Relaxed structures from a DFT study of Se on O's site in HfO2 (P21/c)

They can include metastable forms and reference structures, such as a clean host or a free molecule. Learned potentials proposed many of the starting structures, and made any amorphous part.

A periodic cell (Hf48O95Se, charge +2), relaxed in HSE06:
144
Lattice="-4.2463 10.3485 -5.2284 4.2463 10.3485 5.2284 11.134 -5.1742 -5.2284" pbc="T T T"
Hf 7.765 7.518 -8.933
O 6.192 6.425 -7.948
O 6.672 3.92 -7.722
O 6.692 9.075 -7.726
O 8.545 6.835 -7.084
O 8.532 1.701 -7.048
O 3.393 6.894 -7.037
Hf 5.115 2.8 -6.755
Hf -0.02 7.984 -6.751
Hf 5.121 7.96 -6.744
Hf 7.349 0.228 -6.307
Hf 2.222 5.392 -6.295
Hf 7.338 5.389 -6.309
Hf 7.413 10.49 -6.301
Hf 2.219 10.555 -6.291
O 9.049 -0.878 -6.007
O 3.936 4.303 -6.025
O 9.039 4.261 -5.967
O 9.085 9.43 -6.002
O -1.21 9.457 -6.034
O 3.951 9.49 -6.038
O 10.913 6.5 -5.368
O 10.88 -3.855 -5.332
O 5.759 1.32 -5.323
O 10.889 1.34 -5.339
O 0.642 6.522 -5.348
O 5.766 6.481 -5.321
O 5.828 11.591 -5.321
O 0.646 11.696 -5.341
O 10.894 11.671 -5.334
O 6.25 3.822 -5.077
O 1.117 9.034 -5.12
O 6.258 8.986 -5.108
O 8.142 6.149 -4.501
O -2.166 11.231 -4.457
O 8.088 0.907 -4.39
O 2.939 6.043 -4.415
O 2.954 11.206 -4.413
O 8.113 11.213 -4.418
Hf 9.807 -0.238 -4.157
Hf 9.899 5.06 -4.213
Hf 4.638 4.943 -4.149
Hf -0.461 10.139 -4.146
Hf 4.673 10.122 -4.135
Hf 9.834 10.134 -4.119
Hf 9.781 15.304 -4.142
Hf 6.807 2.317 -3.693
Hf 12.058 2.39 -3.727
Hf 1.753 7.555 -3.703
Hf 6.905 7.569 -3.69
Hf 12.086 7.581 -3.705
Hf 1.782 12.731 -3.716
Hf 6.914 12.7 -3.684
Hf 12.028 12.725 -3.697
O 3.522 13.814 -3.514
O 8.624 -1.72 -3.412
O 3.46 3.43 -3.435
O 3.473 8.641 -3.424
O 8.619 8.643 -3.389
O -1.654 8.664 -3.396
O -1.662 13.804 -3.402
O 8.595 13.817 -3.406
O 8.591 3.432 -3.34
O 10.556 6.508 -2.761
O 5.328 1.232 -2.712
O 10.476 1.226 -2.731
O 0.192 6.434 -2.733
O 5.266 6.449 -2.719
O 0.21 11.606 -2.742
O 5.328 11.614 -2.735
O 10.454 11.622 -2.713
O 5.333 16.78 -2.72
O 5.8 -1.264 -2.495
O 0.694 3.92 -2.501
O 5.688 3.902 -2.485
O 10.987 3.875 -2.54
O 0.675 9.099 -2.514
O 5.788 9.108 -2.508
O 10.946 9.129 -2.491
O 0.671 14.253 -2.504
O 5.809 14.287 -2.498
Se 8.348 4.842 -2.109
O 2.543 17.193 -1.867
O 2.481 1.697 -1.822
O 12.767 1.69 -1.82
O 2.489 6.917 -1.803
O 12.804 6.877 -1.803
O 2.522 12.091 -1.842
O 7.634 12.074 -1.808
O 7.642 1.795 -1.73
O 7.55 7.004 -1.695
Hf 9.53 2.569 -1.527
Hf -0.876 2.805 -1.517
Hf 4.163 2.772 -1.522
Hf -0.893 7.98 -1.53
Hf 4.186 8.038 -1.538
Hf 9.362 8.017 -1.517
Hf -0.884 13.126 -1.545
Hf 4.242 13.153 -1.543
Hf 1.312 0.196 -1.086
Hf 1.325 5.396 -1.097
Hf 6.107 5.445 -1.079
Hf 11.592 5.396 -1.124
Hf 1.352 10.578 -1.122
Hf 6.455 10.565 -1.08
Hf 1.334 15.729 -1.087
O 3.061 4.325 -0.805
O 13.27 4.271 -0.795
O 3.059 9.521 -0.814
O 8.201 9.523 -0.809
O 3.056 14.644 -0.818
O 9.964 6.468 -0.139
O 4.762 6.582 -0.065
O 4.881 11.695 -0.123
O 0.239 3.835 0.109
O 10.326 3.792 0.092
O 5.34 3.876 0.116
O 0.272 9.033 0.083
O 5.371 9.032 0.11
O 10.491 9.001 0.116
O 0.259 14.187 0.115
O 5.361 14.2 0.104
O 0.216 19.362 0.113
O 7.177 5.938 0.691
O 2.048 6.021 0.811
O 12.281 6.024 0.788
O 2.085 11.238 0.781
O 7.184 11.203 0.815
O 2.089 16.421 0.776
Hf 3.737 4.949 1.136
Hf 3.8 10.142 1.09
Hf 8.897 10.116 1.087
Hf 3.801 15.323 1.076
Hf 8.96 5.025 1.172
Hf 6.02 7.535 1.526
Hf 11.166 7.562 1.534
Hf 5.994 12.719 1.515
O 2.633 8.625 1.799
O 7.748 8.588 1.783
O 2.633 13.844 1.841
O 4.446 6.414 2.517
O 4.429 11.592 2.505
O 4.939 9.063 2.723
Hf 3.349 7.961 3.706

A periodic cell (Hf48O95Se), relaxed in HSE06:
144
Lattice="-4.2463 10.3485 -5.2284 4.2463 10.3485 5.2284 11.134 -5.1742 -5.2284" pbc="T T T"
Hf 7.775 7.607 -8.968
O 6.205 6.376 -7.982
O 6.64 9.178 -7.795
O 6.626 3.835 -7.715
O 8.512 1.715 -7.023
O 3.405 6.876 -7.038
Hf 5.152 7.945 -6.765
Hf 0.003 7.995 -6.751
Se 8.243 7.312 -6.38
Hf 7.331 0.193 -6.32
Hf 2.218 5.386 -6.319
Hf 2.22 10.536 -6.304
Hf 7.395 10.574 -6.337
Hf 7.155 5.119 -6.209
O 9.302 9.755 -6.139
O 9.065 -0.87 -6.036
O 3.919 4.277 -6.024
O 9.005 4.297 -6.012
O 3.926 9.441 -6.041
O -1.196 9.488 -6
O 5.786 11.669 -5.354
O 10.894 -3.82 -5.344
O 5.751 1.287 -5.349
O 10.889 1.338 -5.341
O 5.655 6.425 -5.311
O 0.646 6.517 -5.346
O 10.965 6.54 -5.327
O 0.644 11.674 -5.33
O 10.949 11.741 -5.314
O 6.15 3.734 -5.066
O 1.115 9.023 -5.106
O 6.215 9.023 -5.122
O 8.039 0.823 -4.406
O 2.911 6.016 -4.397
O -2.186 11.239 -4.355
O 2.961 11.201 -4.427
O 8.068 11.186 -4.414
Hf 4.683 10.106 -4.152
Hf 9.812 10.154 -4.162
Hf 9.788 -0.197 -4.143
Hf 9.744 4.947 -4.111
Hf 4.628 4.956 -4.094
O 7.876 5.733 -4.139
Hf -0.456 10.156 -4.124
Hf 9.776 15.299 -4.142
Hf 6.894 2.326 -3.66
Hf 12.021 2.397 -3.705
Hf 6.925 7.5 -3.746
Hf 12.045 7.539 -3.685
Hf 1.767 7.553 -3.696
Hf 1.818 12.723 -3.737
Hf 6.868 12.708 -3.723
Hf 12.03 12.726 -3.687
O 8.652 8.595 -3.483
O 8.631 -1.745 -3.428
O 8.668 3.334 -3.442
O 3.473 3.437 -3.389
O 3.487 8.624 -3.416
O -1.647 8.658 -3.39
O -1.56 13.778 -3.41
O 3.535 13.784 -3.449
O 8.594 13.778 -3.432
O 5.318 1.234 -2.713
O 10.469 1.279 -2.729
O 0.196 6.447 -2.72
O 5.305 6.424 -2.709
O 10.44 6.431 -2.735
O 5.306 11.589 -2.736
O 10.447 11.583 -2.727
O 0.22 11.653 -2.714
O 5.327 16.777 -2.729
O 0.818 14.364 -2.551
O 5.813 -1.265 -2.502
O 0.687 3.932 -2.498
O 5.796 3.903 -2.486
O 10.918 3.941 -2.513
O 0.67 9.119 -2.497
O 5.81 9.075 -2.517
O 10.943 9.083 -2.512
O 5.815 14.264 -2.506
O 2.504 1.713 -1.783
O 7.632 1.708 -1.778
O 12.73 1.803 -1.79
O 2.506 6.905 -1.799
O 12.766 6.895 -1.809
O 7.606 6.955 -1.783
O 7.595 12.036 -1.83
O 2.503 12.098 -1.803
O 2.534 17.276 -1.818
Hf -0.889 2.809 -1.534
Hf 4.23 2.797 -1.508
Hf 9.371 2.783 -1.53
Hf -0.9 7.985 -1.52
Hf 4.245 7.965 -1.535
Hf 9.353 7.975 -1.542
Hf 9.281 13.072 -1.531
Hf 4.243 13.153 -1.528
Hf -0.592 13.271 -1.512
Hf 1.324 0.218 -1.062
Hf 1.334 5.402 -1.084
Hf 6.472 5.394 -1.108
Hf 11.578 5.392 -1.094
Hf 6.435 10.533 -1.094
Hf 1.356 10.562 -1.069
Hf 1.387 15.812 -1.074
O 3.054 4.317 -0.798
O 8.197 4.322 -0.84
O 13.316 4.331 -0.819
O 3.069 9.483 -0.805
O 8.184 9.491 -0.824
O 3.088 14.686 -0.815
O 4.89 6.505 -0.108
O 10.007 6.504 -0.125
O 4.885 11.674 -0.117
O 5.372 3.839 0.099
O 10.493 3.838 0.101
O 0.25 3.858 0.102
O 0.216 9.029 0.103
O 5.374 9.01 0.111
O 10.487 8.999 0.105
O 0.346 14.23 0.121
O 5.373 14.179 0.115
O 0.239 19.398 0.138
O 2.064 6.045 0.823
O 7.199 6.036 0.804
O 12.307 6.029 0.799
O 2.101 11.213 0.819
O 7.196 11.216 0.796
O 2.117 16.428 0.812
Hf 3.802 4.98 1.079
Hf 8.928 4.97 1.073
Hf 3.806 10.134 1.093
Hf 8.917 10.128 1.075
Hf 3.816 15.311 1.088
Hf 6.026 7.55 1.52
Hf 11.153 7.544 1.53
Hf 6.016 12.708 1.534
O 2.623 8.635 1.802
O 7.74 8.64 1.812
O 2.631 13.809 1.805
O 4.447 6.467 2.51
O 4.448 11.608 2.506
O 4.935 9.11 2.738
Hf 3.357 7.993 3.702

A periodic cell (Hf48O95Se, charge -1, net moment 1 μB), relaxed in HSE06:
144
Lattice="-4.2463 10.3485 -5.2284 4.2463 10.3485 5.2284 11.134 -5.1742 -5.2284" pbc="T T T"
Hf 7.792 7.61 -8.954
O 6.214 6.381 -7.98
O 6.644 9.177 -7.785
O 6.63 3.842 -7.722
O 8.514 1.708 -7.028
O 3.407 6.877 -7.037
Hf 5.16 7.947 -6.764
Hf -0.022 7.984 -6.749
Se 8.293 7.302 -6.378
Hf 7.332 0.193 -6.319
Hf 2.215 5.387 -6.317
Hf 2.221 10.534 -6.304
Hf 7.386 10.58 -6.315
Hf 7.162 5.132 -6.221
O 9.231 9.766 -6.088
O 9.066 -0.873 -6.031
O 3.923 4.284 -6.028
O 9.003 4.285 -6.01
O 3.928 9.439 -6.049
O -1.199 9.49 -6.002
O 10.898 -3.82 -5.339
O 5.753 1.287 -5.347
O 10.889 1.334 -5.343
O 5.66 6.426 -5.318
O 0.644 6.516 -5.347
O 10.984 6.541 -5.314
O 0.641 11.672 -5.342
O 5.77 11.679 -5.347
O 10.92 11.743 -5.31
O 6.156 3.736 -5.079
O 1.112 9.021 -5.103
O 6.205 9.021 -5.116
O 8.044 0.821 -4.406
O 2.915 6.018 -4.399
O 2.966 11.187 -4.44
O 8.047 11.199 -4.384
O -2.174 11.251 -4.358
Hf 4.678 10.109 -4.15
Hf 9.797 10.154 -4.154
Hf 9.793 -0.2 -4.139
Hf 4.633 4.957 -4.104
Hf 9.754 4.959 -4.12
O 7.877 5.733 -4.139
Hf -0.446 10.158 -4.115
Hf 9.781 15.3 -4.142
Hf 6.929 7.503 -3.752
Hf 6.901 2.33 -3.668
Hf 12.023 2.394 -3.706
Hf 12.034 7.537 -3.693
Hf 1.762 7.551 -3.695
Hf 1.802 12.721 -3.739
Hf 6.859 12.717 -3.713
Hf 12.034 12.716 -3.698
O 8.645 8.596 -3.466
O 3.576 13.747 -3.475
O 8.632 -1.745 -3.426
O 8.672 3.337 -3.448
O 3.475 3.438 -3.398
O 3.486 8.621 -3.417
O -1.647 8.662 -3.389
O -1.552 13.819 -3.406
O 8.594 13.784 -3.428
O 5.322 1.235 -2.719
O 10.462 1.282 -2.734
O 0.195 6.441 -2.723
O 5.306 6.423 -2.717
O 10.432 6.434 -2.727
O 0.236 11.626 -2.723
O 5.315 11.58 -2.729
O 10.446 11.588 -2.721
O 0.964 14.348 -2.652
O 5.324 16.774 -2.728
O 5.804 -1.27 -2.497
O 0.687 3.928 -2.496
O 5.802 3.904 -2.51
O 10.919 3.948 -2.515
O 0.673 9.104 -2.492
O 5.809 9.073 -2.512
O 10.932 9.082 -2.492
O 5.823 14.269 -2.501
O 2.505 1.714 -1.787
O 7.632 1.711 -1.784
O 12.719 1.815 -1.789
O 2.51 6.898 -1.805
O 12.766 6.892 -1.807
O 7.604 6.959 -1.783
O 7.594 12.048 -1.813
O 2.519 12.084 -1.812
O 2.513 17.271 -1.823
Hf -0.89 2.808 -1.533
Hf 4.235 2.798 -1.52
Hf 9.372 2.786 -1.535
Hf -0.899 7.983 -1.521
Hf 4.243 7.971 -1.536
Hf 9.351 7.975 -1.533
Hf 9.288 13.077 -1.533
Hf 4.238 13.155 -1.533
Hf -0.57 13.368 -1.546
Hf 1.325 0.22 -1.063
Hf 1.336 5.4 -1.085
Hf 6.475 5.391 -1.121
Hf 11.579 5.394 -1.092
Hf 6.436 10.535 -1.091
Hf 1.346 10.579 -1.073
Hf 1.328 15.764 -1.09
O 8.205 4.33 -0.853
O 3.053 4.313 -0.804
O 13.317 4.334 -0.815
O 3.066 9.478 -0.803
O 8.186 9.496 -0.82
O 3.081 14.664 -0.812
O 4.9 6.506 -0.119
O 10.011 6.507 -0.119
O 4.89 11.677 -0.116
O 5.377 3.835 0.05
O 10.497 3.842 0.099
O 0.255 3.858 0.109
O 0.215 9.025 0.103
O 5.376 9.011 0.112
O 10.486 9 0.116
O 5.376 14.183 0.117
O 0.243 19.398 0.136
O 0.365 14.244 0.171
O 7.201 6.029 0.795
O 12.31 6.032 0.804
O 2.074 6.056 0.812
O 2.119 11.227 0.813
O 7.195 11.214 0.804
O 2.113 16.433 0.803
Hf 3.828 4.989 1.067
Hf 8.924 4.962 1.072
Hf 3.805 10.134 1.09
Hf 8.917 10.128 1.081
Hf 3.796 15.308 1.076
Hf 6.028 7.539 1.525
Hf 11.151 7.543 1.537
Hf 6.012 12.712 1.533
O 2.615 8.645 1.805
O 7.74 8.636 1.809
O 2.63 13.809 1.815
O 4.426 6.485 2.49
O 4.449 11.61 2.508
O 4.933 9.114 2.739
Hf 3.356 7.989 3.702

A periodic cell (Hf48O95Se, charge +2), relaxed in DD-r2SCAN (22% exact exchange):
144
Lattice="-4.2408 10.328 -5.2028 4.2408 10.328 5.2028 11.0645 -5.164 -5.2028" pbc="T T T"
Hf 7.702 7.509 -8.89
O 6.133 6.413 -7.905
O 6.626 3.916 -7.69
O 6.645 9.06 -7.695
O 8.459 1.715 -7.002
O 8.471 6.843 -7.03
O 3.342 6.904 -6.985
Hf 5.074 2.795 -6.721
Hf 5.078 7.945 -6.711
Hf -0.036 7.968 -6.721
Hf 7.293 0.226 -6.278
Hf 2.192 5.381 -6.267
Hf 7.283 5.376 -6.277
Hf 2.191 10.533 -6.262
Hf 7.36 10.467 -6.272
O 9 -0.857 -5.994
O 3.914 4.32 -6.016
O 9.041 9.436 -5.995
O -1.205 9.463 -6.026
O 3.928 9.492 -6.024
O 8.987 4.265 -5.947
O 10.806 -3.843 -5.302
O 5.711 1.321 -5.291
O 10.816 1.342 -5.311
O 0.618 6.514 -5.319
O 5.717 6.473 -5.292
O 10.839 6.492 -5.339
O 5.782 11.571 -5.286
O 0.623 11.677 -5.312
O 10.821 11.653 -5.304
O 6.21 3.815 -5.061
O 1.103 9.016 -5.101
O 6.219 8.97 -5.09
O 8.074 6.112 -4.454
O 8.032 0.904 -4.358
O 2.895 6.012 -4.374
O -2.182 11.189 -4.417
O 2.914 11.169 -4.376
O 8.049 11.173 -4.379
Hf 9.841 5.055 -4.188
Hf 9.751 -0.232 -4.138
Hf 4.604 4.94 -4.131
Hf -0.467 10.126 -4.127
Hf 4.639 10.107 -4.113
Hf 9.778 10.119 -4.099
Hf 9.724 15.28 -4.122
Hf 6.757 2.319 -3.675
Hf 11.99 2.389 -3.713
Hf 1.733 7.547 -3.686
Hf 6.857 7.559 -3.671
Hf 12.014 7.572 -3.687
Hf 1.762 12.713 -3.7
Hf 6.871 12.681 -3.665
Hf 11.958 12.705 -3.681
O 3.509 13.771 -3.513
O 8.584 -1.73 -3.413
O 3.454 3.403 -3.439
O -1.641 8.631 -3.397
O 3.459 8.606 -3.425
O 8.582 8.608 -3.395
O -1.645 13.755 -3.408
O 8.561 13.772 -3.406
O 8.527 3.448 -3.319
O 5.289 1.234 -2.693
O 10.414 1.221 -2.716
O 0.178 6.422 -2.716
O 5.217 6.439 -2.706
O 10.492 6.496 -2.745
O 0.197 11.584 -2.726
O 5.289 11.594 -2.716
O 10.39 11.598 -2.695
O 5.295 16.748 -2.704
O 5.772 -1.254 -2.489
O 0.691 3.918 -2.495
O 5.665 3.905 -2.481
O 10.931 3.867 -2.534
O 0.67 9.087 -2.507
O 5.754 9.1 -2.503
O 10.89 9.114 -2.485
O 0.668 14.23 -2.497
O 5.781 14.262 -2.489
Se 8.319 4.803 -2.058
O 2.449 1.723 -1.79
O 12.685 1.711 -1.793
O 2.454 6.931 -1.773
O 12.724 6.885 -1.776
O 2.491 12.09 -1.817
O 7.577 12.075 -1.778
O 2.514 17.181 -1.845
O 7.596 1.801 -1.713
O 7.471 7.032 -1.677
Hf 9.483 2.556 -1.51
Hf -0.874 2.799 -1.51
Hf 4.144 2.77 -1.513
Hf -0.89 7.963 -1.524
Hf 4.162 8.023 -1.529
Hf 9.301 7.998 -1.514
Hf -0.879 13.099 -1.539
Hf 4.22 13.125 -1.533
Hf 1.303 0.196 -1.083
Hf 1.316 5.384 -1.093
Hf 6.074 5.445 -1.08
Hf 11.532 5.382 -1.119
Hf 6.419 10.544 -1.076
Hf 1.342 10.558 -1.119
Hf 1.325 15.698 -1.084
O 3.064 4.346 -0.824
O 13.22 4.286 -0.81
O 3.058 9.529 -0.83
O 8.176 9.533 -0.825
O 3.055 14.639 -0.833
O 9.901 6.453 -0.142
O 4.733 6.574 -0.059
O 4.852 11.676 -0.117
O 0.246 3.829 0.102
O 10.299 3.786 0.091
O 5.319 3.869 0.109
O 0.276 9.017 0.078
O 5.351 9.015 0.103
O 10.446 8.981 0.109
O 0.266 14.159 0.108
O 5.343 14.171 0.099
O 0.223 19.325 0.107
O 7.14 5.918 0.695
O 2.025 5.987 0.826
O 12.208 5.996 0.8
O 2.063 11.198 0.795
O 7.136 11.16 0.832
O 2.07 16.373 0.787
Hf 3.726 4.945 1.13
Hf 3.787 10.129 1.085
Hf 8.858 10.102 1.081
Hf 3.789 15.299 1.07
Hf 8.923 5.015 1.169
Hf 5.996 7.527 1.514
Hf 11.114 7.553 1.523
Hf 5.969 12.7 1.508
O 2.641 8.589 1.769
O 7.733 8.553 1.753
O 2.641 13.799 1.813
O 4.427 6.402 2.508
O 4.411 11.57 2.497
O 4.93 9.05 2.703
Hf 3.346 7.944 3.687

A periodic cell (Hf48O95Se), relaxed in DD-r2SCAN (22% exact exchange):
144
Lattice="-4.2408 10.328 -5.2028 4.2408 10.328 5.2028 11.0645 -5.164 -5.2028" pbc="T T T"
Hf 7.71 7.595 -8.923
O 6.146 6.363 -7.933
O 6.591 9.161 -7.759
O 6.577 3.833 -7.682
O 8.436 1.733 -6.97
O 3.352 6.886 -6.985
Hf 5.105 7.931 -6.73
Hf -0.015 7.978 -6.716
Hf 7.275 0.193 -6.287
Hf 2.186 5.374 -6.287
Se 8.186 7.301 -6.342
Hf 2.188 10.516 -6.275
Hf 7.339 10.55 -6.305
Hf 7.1 5.114 -6.182
O 9.248 9.748 -6.122
O 9.017 -0.844 -6.023
O 3.896 4.292 -6.012
O 8.951 4.308 -5.993
O 3.901 9.447 -6.03
O -1.196 9.49 -5.987
O 10.819 -3.809 -5.31
O 5.702 1.29 -5.316
O 10.814 1.34 -5.308
O 5.608 6.421 -5.279
O 0.621 6.509 -5.313
O 10.892 6.528 -5.294
O 0.619 11.656 -5.299
O 5.735 11.65 -5.322
O 10.873 11.721 -5.281
O 1.1 9.006 -5.084
O 6.173 9.009 -5.099
O 6.109 3.728 -5.046
O 7.973 0.803 -4.363
O 2.869 5.987 -4.356
O 8.004 11.147 -4.376
O 2.918 11.162 -4.387
O -2.2 11.202 -4.32
Hf 9.729 -0.191 -4.121
Hf 9.684 4.946 -4.09
Hf 4.593 4.951 -4.072
O 7.814 5.715 -4.099
Hf -0.465 10.142 -4.102
Hf 4.649 10.093 -4.13
Hf 9.754 10.139 -4.14
Hf 9.717 15.274 -4.12
Hf 11.948 2.398 -3.686
Hf 1.745 7.545 -3.676
Hf 6.877 7.494 -3.725
Hf 11.974 7.529 -3.666
Hf 1.798 12.704 -3.72
Hf 6.823 12.688 -3.705
Hf 11.958 12.706 -3.668
Hf 6.848 2.329 -3.642
O 8.609 8.569 -3.473
O 8.593 -1.76 -3.43
O 8.628 3.314 -3.442
O 3.46 3.412 -3.39
O -1.636 8.626 -3.388
O 3.473 8.59 -3.416
O -1.552 13.737 -3.408
O 3.522 13.739 -3.449
O 8.556 13.733 -3.432
O 5.278 1.233 -2.694
O 10.404 1.275 -2.709
O 0.18 6.434 -2.7
O 5.265 6.412 -2.69
O 10.374 6.42 -2.714
O 0.208 11.628 -2.697
O 5.266 11.566 -2.716
O 10.381 11.561 -2.707
O 5.286 16.745 -2.709
O 5.782 -1.257 -2.494
O 0.682 3.928 -2.49
O 5.765 3.9 -2.478
O 10.863 3.938 -2.505
O 0.664 9.104 -2.488
O 5.781 9.06 -2.509
O 10.887 9.071 -2.504
O 5.785 14.24 -2.499
O 0.812 14.339 -2.543
O 2.471 1.732 -1.757
O 7.575 1.73 -1.751
O 12.648 1.82 -1.761
O 2.474 6.914 -1.77
O 12.683 6.905 -1.78
O 7.55 6.963 -1.756
O 7.537 12.037 -1.802
O 2.47 12.098 -1.774
O 2.502 17.264 -1.791
Hf -0.888 2.803 -1.524
Hf 4.206 2.791 -1.5
Hf 9.321 2.778 -1.521
Hf 4.221 7.949 -1.526
Hf -0.901 7.969 -1.509
Hf 9.303 7.96 -1.531
Hf 9.233 13.047 -1.521
Hf 4.219 13.126 -1.519
Hf -0.59 13.242 -1.505
Hf 1.312 0.217 -1.058
Hf 1.322 5.391 -1.078
Hf 6.437 5.382 -1.103
Hf 11.517 5.38 -1.088
Hf 1.345 10.54 -1.063
Hf 6.4 10.512 -1.088
Hf 1.375 15.78 -1.069
O 8.169 4.336 -0.852
O 3.05 4.331 -0.811
O 13.263 4.346 -0.833
O 3.066 9.487 -0.818
O 8.154 9.495 -0.835
O 3.084 14.678 -0.828
O 4.86 6.496 -0.102
O 9.952 6.497 -0.117
O 4.854 11.656 -0.11
O 5.352 3.833 0.094
O 10.447 3.831 0.096
O 0.255 3.85 0.097
O 0.22 9.012 0.099
O 5.354 8.992 0.106
O 10.441 8.982 0.1
O 0.349 14.2 0.117
O 5.352 14.152 0.11
O 0.244 19.358 0.133
O 2.042 6.016 0.838
O 7.152 6.007 0.818
O 12.234 5.998 0.815
O 2.079 11.172 0.835
O 7.148 11.176 0.812
O 2.094 16.378 0.825
Hf 3.787 4.976 1.076
Hf 8.889 4.966 1.07
Hf 3.792 10.119 1.09
Hf 8.877 10.114 1.072
Hf 3.802 15.286 1.085
Hf 6 7.54 1.512
Hf 11.101 7.535 1.522
Hf 5.988 12.689 1.527
O 2.629 8.598 1.777
O 7.722 8.605 1.786
O 2.637 13.764 1.781
O 4.427 6.453 2.503
O 4.427 11.585 2.501
O 4.925 9.094 2.72
Hf 3.351 7.975 3.686

A periodic cell (Hf48O95Se, charge -1, net moment 1 μB), relaxed in DD-r2SCAN (22% exact exchange):
144
Lattice="-4.2408 10.328 -5.2028 4.2408 10.328 5.2028 11.0645 -5.164 -5.2028" pbc="T T T"
Hf 7.728 7.6 -8.908
O 6.154 6.37 -7.931
O 6.58 3.841 -7.688
O 6.594 9.162 -7.747
O 8.438 1.727 -6.974
O 3.354 6.888 -6.982
Hf 5.113 7.933 -6.728
Hf -0.042 7.967 -6.714
Hf 7.276 0.193 -6.284
Hf 2.183 5.377 -6.284
Se 8.239 7.288 -6.341
Hf 2.19 10.514 -6.274
Hf 7.327 10.559 -6.281
Hf 7.108 5.128 -6.193
O 9.168 9.759 -6.061
O 9.017 -0.847 -6.015
O 3.9 4.301 -6.015
O 8.949 4.295 -5.989
O 3.905 9.446 -6.037
O -1.2 9.491 -5.987
O 10.823 -3.808 -5.304
O 5.704 1.291 -5.313
O 10.813 1.337 -5.308
O 5.613 6.422 -5.285
O 0.618 6.508 -5.313
O 10.912 6.53 -5.278
O 0.616 11.654 -5.312
O 5.719 11.662 -5.314
O 10.844 11.723 -5.277
O 6.115 3.73 -5.057
O 1.096 9.004 -5.081
O 6.164 9.008 -5.093
O 7.977 0.803 -4.362
O 2.873 5.991 -4.358
O 2.924 11.147 -4.4
O -2.187 11.218 -4.324
O 7.98 11.161 -4.341
Hf 9.734 -0.193 -4.115
Hf 4.598 4.953 -4.081
Hf 9.694 4.959 -4.098
O 7.815 5.716 -4.098
Hf -0.454 10.146 -4.093
Hf 4.645 10.097 -4.127
Hf 9.736 10.14 -4.127
Hf 9.722 15.276 -4.119
Hf 11.951 2.396 -3.686
Hf 1.741 7.543 -3.675
Hf 6.882 7.496 -3.73
Hf 11.964 7.528 -3.669
Hf 1.785 12.701 -3.725
Hf 6.813 12.699 -3.693
Hf 11.962 12.697 -3.678
Hf 6.856 2.334 -3.649
O 8.602 8.569 -3.454
O 3.564 13.704 -3.475
O 8.594 -1.759 -3.427
O 8.632 3.319 -3.446
O 3.461 3.413 -3.4
O -1.638 8.633 -3.384
O 3.472 8.588 -3.417
O 8.555 13.74 -3.427
O -1.546 13.785 -3.402
O 5.282 1.235 -2.7
O 10.397 1.28 -2.712
O 0.179 6.43 -2.702
O 5.266 6.412 -2.698
O 10.367 6.424 -2.704
O 0.228 11.605 -2.707
O 5.275 11.558 -2.708
O 10.38 11.567 -2.699
O 5.283 16.742 -2.707
O 0.962 14.326 -2.649
O 5.773 -1.262 -2.487
O 0.682 3.926 -2.487
O 5.771 3.902 -2.502
O 10.863 3.946 -2.506
O 0.667 9.092 -2.482
O 5.78 9.059 -2.504
O 10.876 9.07 -2.479
O 5.791 14.247 -2.491
O 2.473 1.734 -1.76
O 7.573 1.735 -1.755
O 12.637 1.832 -1.759
O 2.478 6.909 -1.777
O 12.685 6.902 -1.774
O 7.548 6.968 -1.754
O 2.489 12.083 -1.786
O 7.535 12.052 -1.782
O 2.479 17.256 -1.797
Hf -0.889 2.803 -1.521
Hf 4.211 2.792 -1.512
Hf 9.322 2.782 -1.525
Hf -0.9 7.969 -1.509
Hf 4.219 7.956 -1.527
Hf 9.301 7.961 -1.52
Hf 4.214 13.129 -1.523
Hf 9.24 13.052 -1.522
Hf -0.565 13.348 -1.537
Hf 1.313 0.22 -1.057
Hf 1.324 5.391 -1.078
Hf 6.44 5.381 -1.117
Hf 11.517 5.383 -1.084
Hf 6.4 10.515 -1.084
Hf 1.334 10.56 -1.067
Hf 1.313 15.729 -1.084
O 8.177 4.345 -0.865
O 3.049 4.328 -0.818
O 13.263 4.349 -0.826
O 3.062 9.482 -0.814
O 8.156 9.502 -0.829
O 3.075 14.655 -0.822
O 4.87 6.499 -0.114
O 9.956 6.499 -0.109
O 4.859 11.66 -0.108
O 5.357 3.828 0.043
O 10.451 3.836 0.096
O 0.259 3.852 0.106
O 0.22 9.009 0.101
O 5.355 8.994 0.109
O 10.44 8.985 0.115
O 5.355 14.157 0.113
O 0.248 19.36 0.132
O 0.367 14.216 0.176
O 2.054 6.03 0.826
O 7.154 6 0.809
O 12.237 6.002 0.821
O 2.099 11.189 0.83
O 7.147 11.174 0.821
O 2.091 16.386 0.817
Hf 3.815 4.985 1.061
Hf 8.884 4.96 1.07
Hf 3.791 10.119 1.088
Hf 8.876 10.115 1.08
Hf 3.781 15.285 1.074
Hf 6 7.529 1.518
Hf 11.098 7.535 1.531
Hf 5.983 12.693 1.527
O 2.62 8.611 1.783
O 7.72 8.6 1.784
O 2.635 13.766 1.794
O 4.404 6.47 2.484
O 4.427 11.587 2.504
O 4.922 9.099 2.721
Hf 3.349 7.972 3.687
